Relaxed crystal structures

Li6ReO6 (P-1), relaxed in r2SCAN:
{"group": "P-1", "cell": {"a": 5.01, "b": 5.06, "c": 5.105, "alpha": 100.94, "beta": 98.06, "gamma": 103.25}, "sites": [["Li", "2i", 0.0936, 0.2905, 0.5797], ["Li", "2i", 0.2785, 0.5926, 0.0932], ["Li", "2i", 0.3951, 0.9086, 0.6861], ["Re", "1a", 0, 0, 0], ["O", "2i", 0.0657, 0.6674, 0.7809], ["O", "2i", 0.2219, 0.9506, 0.3271], ["O", "2i", 0.3184, 0.2193, 0.9209]]}

Li4RhOsO6 (C2/m), relaxed in r2SCAN:
{"group": "C2/m", "cell": {"a": 4.984, "b": 8.939, "c": 4.98, "beta": 106.59}, "sites": [["Os", "2a", 0, 0, 0], ["Rh", "2d", 0, 0.5, 0.5], ["Li", "4g", 0, 0.3324, 0], ["Li", "4h", 0, 0.174, 0.5], ["O", "4i", 0.7543, 0, 0.2432], ["O", "8j", 0.2411, 0.1531, 0.2429]]}

Li4ScOsO6 (C2/m), relaxed in r2SCAN:
{"group": "C2/m", "cell": {"a": 5.048, "b": 9.039, "c": 5.033, "beta": 106.78}, "sites": [["Os", "2a", 0, 0, 0], ["Sc", "2d", 0, 0.5, 0.5], ["Li", "4g", 0, 0.323, 0], ["Li", "4h", 0, 0.1666, 0.5], ["O", "4i", 0.7579, 0, 0.2424], ["O", "8j", 0.2354, 0.1531, 0.2396]]}

Li4TiTcO6 (C2/m), relaxed in r2SCAN:
{"group": "C2/m", "cell": {"a": 4.94, "b": 8.975, "c": 4.939, "beta": 106.76}, "sites": [["Tc", "2a", 0, 0, 0], ["Ti", "2d", 0, 0.5, 0.5], ["Li", "4g", 0, 0.3277, 0], ["Li", "4h", 0, 0.1726, 0.5], ["O", "4i", 0.7468, 0, 0.2538], ["O", "8j", 0.2552, 0.1511, 0.2544]]}

Li4CuTeO6 (C2/m), relaxed in r2SCAN:
{"group": "C2/m", "cell": {"a": 5.254, "b": 8.764, "c": 5.237, "beta": 113.19}, "sites": [["Cu", "2a", 0, 0, 0], ["Te", "2d", 0, 0.5, 0.5], ["Li", "4g", 0, 0.3334, 0], ["Li", "4h", 0, 0.1586, 0.5], ["O", "4i", 0.7174, 0, 0.283], ["O", "8j", 0.2541, 0.1521, 0.2526]]}

Li4NiTeO6 (C2/m), relaxed in r2SCAN:
{"group": "C2/m", "cell": {"a": 5.039, "b": 8.916, "c": 5.022, "beta": 108.03}, "sites": [["Ni", "2a", 0, 0, 0], ["Te", "2d", 0, 0.5, 0.5], ["Li", "4g", 0, 0.3301, 0], ["Li", "4h", 0, 0.1655, 0.5], ["O", "4i", 0.7378, 0, 0.2651], ["O", "8j", 0.2653, 0.1507, 0.2611]]}

Li3ScIrO6 (C2), relaxed in r2SCAN:
{"group": "C2", "cell": {"a": 5.067, "b": 9.146, "c": 4.933, "beta": 106.59}, "sites": [["Ir", "2a", 0, 0, 0], ["Sc", "2b", 0, 0.5145, 0.5], ["Li", "2a", 0, 0.3191, 0], ["Li", "2b", 0, 0.178, 0.5], ["Li", "2b", 0, 0.8358, 0.5], ["O", "4c", 0.7687, -0.0055, 0.245], ["O", "4c", 0.2182, 0.1538, 0.2419], ["O", "4c", 0.2424, 0.8586, 0.244]]}

Li4CuTeO6 (C2/m), relaxed in r2SCAN:
{"group": "C2/m", "cell": {"a": 8.864, "b": 5.893, "c": 5.075, "beta": 115.93}, "sites": [["Li", "8j", 0.1762, 0.2503, 0.7049], ["Cu", "2a", 0, 0, 0], ["Te", "2b", 0, 0.5, 0], ["O", "4i", 0.2831, 0, 0.9993], ["O", "8j", 0.0706, 0.2536, 0.2826]]}
